Relaxed surfaces of Hf4GaN2 (P63/mmc)

Miller indices refer to the conventional cell with roughly a = 3.2 Å, c = 23.9 Å. A slab's termination, or an adsorbate's site, needn't be the most stable one. Unless it was free, the lattice is the bulk crystal's, which may come from another functional.

A (10-13) slab (8 Ga, 32 Hf and 16 N atoms), relaxed in r2SCAN:
56
Lattice="3.2245 0 0 1.6122 25.4381 0 0 0 25.1073" pbc="T T F"
Hf 3.224 2.789 7.677
Ga 1.612 5.091 7.8
N 1.612 1.326 7.916
N 3.224 8.946 7.976
Hf 1.612 13.067 8.329
Hf 3.224 15.604 8.316
Hf 1.612 25.361 8.548
Hf 3.224 22.511 8.737
Hf 1.612 9.858 8.842
Hf 3.224 7.195 8.941
N 1.612 21.054 9.08
N 3.224 13.852 9.621
Hf 3.224 19.628 9.671
Ga 1.612 17.305 9.872
Ga 3.224 4.411 10.106
Hf 1.612 2.034 10.163
N 1.612 8.018 10.26
N 3.224 0.521 10.663
Hf 3.224 11.969 10.853
Hf 1.612 14.655 10.904
Hf 3.224 24.428 11.14
Hf 1.612 21.728 11.321
Hf 1.612 6.219 11.608
Hf 3.224 8.936 11.635
N 3.224 20.217 11.787
N 1.612 12.83 12.221
Hf 1.612 18.777 12.329
Ga 3.224 16.394 12.537
Ga 1.612 3.526 12.57
Hf 3.224 1.143 12.778
N 3.224 7.09 12.886
N 3.224 25.141 13.321
Hf 1.612 10.984 13.472
Hf 3.224 13.702 13.499
Hf 1.612 23.63 13.787
Hf 3.224 20.93 13.967
Hf 3.224 5.265 14.204
Hf 1.612 7.952 14.255
N 1.612 19.399 14.444
N 3.224 11.902 14.847
Hf 3.224 17.886 14.945
Ga 1.612 15.509 15.001
Ga 3.224 2.615 15.235
Hf 1.612 0.293 15.437
N 1.612 6.068 15.487
N 1.612 24.305 16.027
Hf 1.612 12.725 16.167
Hf 3.224 10.063 16.265
Hf 3.224 22.848 16.37
Hf 1.612 19.997 16.56
Hf 1.612 4.316 16.792
Hf 3.224 6.853 16.779
N 1.612 10.974 17.131
N 3.224 18.595 17.191
Ga 3.224 14.829 17.307
Hf 1.612 17.131 17.431

A (20-23) slab (16 Ga, 64 Hf and 32 N atoms), relaxed in r2SCAN with the first 56 atoms held:
112
Lattice="3.2245 0 0 1.6122 48.7632 0 0 0 29.0679" pbc="T T F"
Hf 3.224 14.959 11.94
Ga 1.612 41.568 11.856
N 1.612 20.634 11.984
Hf 1.612 0.155 12.193
Hf 3.224 27.11 12.169
N 3.224 38.041 12.185
Hf 1.612 12.306 12.422
Hf 1.612 34.059 12.436
N 3.224 8.323 12.672
Hf 3.224 19.255 12.689
Hf 1.612 46.21 12.665
N 1.612 25.731 12.873
Hf 3.224 31.406 12.918
Ga 1.612 4.796 13.002
Ga 1.612 16.947 13.231
Hf 1.612 39.1 13.315
N 3.224 44.776 13.36
Hf 3.224 2.488 13.544
N 3.224 13.42 13.561
Hf 3.224 24.297 13.568
Hf 1.612 9.437 13.811
Hf 3.224 36.447 13.797
Hf 1.612 21.588 14.041
N 1.612 32.465 14.048
Hf 1.612 43.397 14.064
N 1.612 1.109 14.249
Hf 3.224 6.784 14.293
Ga 3.224 28.938 14.377
Ga 3.224 41.089 14.607
Hf 1.612 14.479 14.69
N 3.224 20.154 14.735
Hf 1.612 26.63 14.92
N 1.612 37.562 14.936
Hf 1.612 48.438 14.943
Hf 3.224 11.826 15.173
Hf 3.224 33.579 15.187
N 1.612 7.843 15.423
Hf 1.612 18.775 15.44
Hf 3.224 45.73 15.416
N 3.224 25.251 15.624
Hf 1.612 30.926 15.669
Ga 3.224 4.316 15.753
Ga 3.224 16.467 15.982
Hf 3.224 38.621 16.066
N 1.612 44.296 16.111
Hf 1.612 2.008 16.295
N 1.612 12.94 16.312
Hf 1.612 23.817 16.319
Hf 1.612 35.968 16.548
Hf 3.224 8.958 16.562
Hf 3.224 21.108 16.791
N 3.224 31.985 16.799
Hf 3.224 42.917 16.815
N 3.224 0.629 17
Hf 1.612 6.305 17.044
Ga 1.612 28.458 17.128
Ga 1.612 5.667 7.779
Hf 3.224 3.378 8.182
N 1.612 1.981 8.665
Hf 3.224 7.696 8.926
Ga 3.224 29.819 9.173
Hf 3.224 0.682 9.493
Hf 1.612 27.516 9.55
N 1.612 8.765 9.888
Hf 3.224 12.877 9.888
N 3.224 26.115 10.029
Hf 3.224 46.66 10.033
Ga 3.224 5.26 10.303
Hf 1.612 31.873 10.295
N 1.612 45.256 10.545
N 1.612 14.001 10.734
Hf 1.612 2.982 10.805
Hf 1.612 24.814 10.858
Hf 3.224 9.888 11.032
N 3.224 32.937 11.254
Hf 1.612 37.011 11.262
Hf 3.224 43.93 11.346
Hf 3.224 22.03 11.426
N 3.224 1.585 11.519
Hf 1.612 7.235 11.579
Ga 1.612 29.406 11.673
Hf 3.224 14.029 17.405
Ga 1.612 40.607 17.365
N 1.612 19.683 17.463
Hf 3.224 26.136 17.637
Hf 3.224 47.994 17.558
N 3.224 37.061 17.683
Hf 1.612 33.115 17.931
Hf 1.612 11.377 17.953
Hf 1.612 45.204 18.129
N 3.224 7.263 18.249
Hf 3.224 18.287 18.18
N 1.612 24.796 18.427
Hf 3.224 30.441 18.379
Ga 1.612 16.007 18.677
Hf 1.612 38.182 18.795
Hf 3.224 23.389 18.944
N 3.224 43.907 18.959
Hf 1.612 8.387 19.095
N 3.224 12.501 19.097
Hf 3.224 35.525 19.33
Hf 1.612 20.592 19.488
Hf 1.612 42.514 19.451
N 1.612 31.406 19.59
Ga 3.224 40.28 20.009
Hf 1.612 13.572 20.058
N 3.224 19.293 20.318
Hf 3.224 32.515 20.459
N 1.612 36.647 20.527
Hf 1.612 17.895 20.799
Ga 3.224 15.604 21.2
Hf 3.224 37.752 21.341
